Relaxed surfaces of ZrOs2Si2 (I4/mmm)

Miller indices refer to the conventional cell with roughly a = 4.1 Å, c = 9.4 Å. A slab's termination, or an adsorbate's site, needn't be the most stable one. Unless it was free, the lattice is the bulk crystal's, which may come from another functional.

A (001) slab with OH added as an adsorbate (HOOs8Si8Zr4), relaxed in RPBE with the first 13 atoms held:
22
Lattice="5.8398 0 0 0 5.8398 0 0 0 24.4938" pbc="T T F"
Zr 0 0 6.826
Si 2.92 0 7.282
Si 0 2.92 7.282
Os 1.497 1.497 8.601
Os 4.342 1.497 8.601
Os 1.497 4.342 8.601
Os 4.342 4.342 8.601
Si 0 0 9.755
Si 2.92 2.92 9.908
Zr 2.92 0 10.997
Zr 0 2.92 10.997
Si 0 0 12.086
Si 2.92 2.92 12.239
Os 1.425 1.425 13.371
Os 4.415 1.425 13.371
Os 1.425 4.415 13.37
Os 4.415 4.416 13.371
Si 2.919 0 14.618
Si 0.001 2.921 14.617
Zr 2.921 2.918 15.327
O 2.919 2.92 17.276
H 2.955 2.865 18.236

A (001) slab with OH added as an adsorbate (HOOs8Si8Zr4), relaxed in RPBE with the first 13 atoms held:
22
Lattice="5.8398 0 0 0 5.8398 0 0 0 24.4938" pbc="T T F"
Zr 0 0 6.826
Si 2.92 0 7.282
Si 0 2.92 7.282
Os 1.497 1.497 8.601
Os 4.342 1.497 8.601
Os 1.497 4.342 8.601
Os 4.342 4.342 8.601
Si 0 0 9.755
Si 2.92 2.92 9.908
Zr 2.92 0 10.997
Zr 0 2.92 10.997
Si 0 0 12.086
Si 2.92 2.92 12.239
Os 1.433 1.423 13.436
Os 4.387 1.399 13.358
Os 1.437 4.422 13.434
Os 4.393 4.43 13.386
Si 5.826 2.922 14.606
Si 2.911 0.007 14.78
Zr 3.041 2.918 15.201
O 5.214 2.833 16.32
H 5.365 1.921 16.634

A (001) slab with CO added as an adsorbate (COOs8Si8Zr4), relaxed in RPBE with the first 13 atoms held:
22
Lattice="5.8398 0 0 0 5.8398 0 0 0 24.4938" pbc="T T F"
Zr 0 0 6.826
Si 2.92 0 7.282
Si 0 2.92 7.282
Os 1.497 1.497 8.601
Os 4.342 1.497 8.601
Os 1.497 4.342 8.601
Os 4.342 4.342 8.601
Si 0 0 9.755
Si 2.92 2.92 9.908
Zr 2.92 0 10.997
Zr 0 2.92 10.997
Si 0 0 12.086
Si 2.92 2.92 12.239
Os 1.42 1.419 13.389
Os 4.421 1.419 13.392
Os 1.42 4.421 13.389
Os 4.421 4.42 13.392
Si 2.922 0 14.711
Si 0.003 2.92 14.711
Zr 2.912 2.92 15.219
C 2.817 2.92 17.587
O 2.761 2.92 18.736

A (001) slab with CO added as an adsorbate (COOs8Si8Zr4), relaxed in RPBE with the first 13 atoms held:
22
Lattice="5.8398 0 0 0 5.8398 0 0 0 24.4938" pbc="T T F"
Zr 0 0 6.826
Si 2.92 0 7.282
Si 0 2.92 7.282
Os 1.497 1.497 8.601
Os 4.342 1.497 8.601
Os 1.497 4.342 8.601
Os 4.342 4.342 8.601
Si 0 0 9.755
Si 2.92 2.92 9.908
Zr 2.92 0 10.997
Zr 0 2.92 10.997
Si 0 0 12.086
Si 2.92 2.92 12.239
Os 1.418 1.453 13.337
Os 4.422 1.453 13.337
Os 1.44 4.413 13.386
Os 4.4 4.413 13.386
Si 2.92 0.025 14.601
Si 0 2.952 14.653
Zr 2.921 2.689 15.326
C 2.921 0.571 16.365
O 2.923 1.472 17.23
